Relaxed point defects in Pd2B (Pnnm)

Each is one defect in a periodic cell, named by the atoms that it adds and removes. Nearby atoms may have rearranged, and its site needn't be the most stable one. Unless it was free, the lattice is the bulk crystal's, which may come from another functional.

One interstitial H atom (B4HPd8), relaxed in r2SCAN with the lattice free:
13
Lattice="-4.6429 0.0199 -3.1773 4.6231 0.006 -3.1475 -0.0026 -5.2897 -3.1411" pbc="T T T"
Pd -1.119 -4.43 -7.895
B 0.049 -5.221 -6.329
Pd 1.262 -3.478 -6.309
Pd -1.155 -1.788 -6.337
Pd 1.165 -0.814 -4.751
Pd -1.05 -4.432 -4.725
B -2.195 -2.651 -4.739
B 2.319 -2.632 -4.723
Pd -1.153 -1.738 -3.158
B -4.604 -0.004 -3.173
Pd 1.259 -3.536 -3.128
H 0.24 -2.297 -2.196
Pd 1.159 -0.885 -1.597
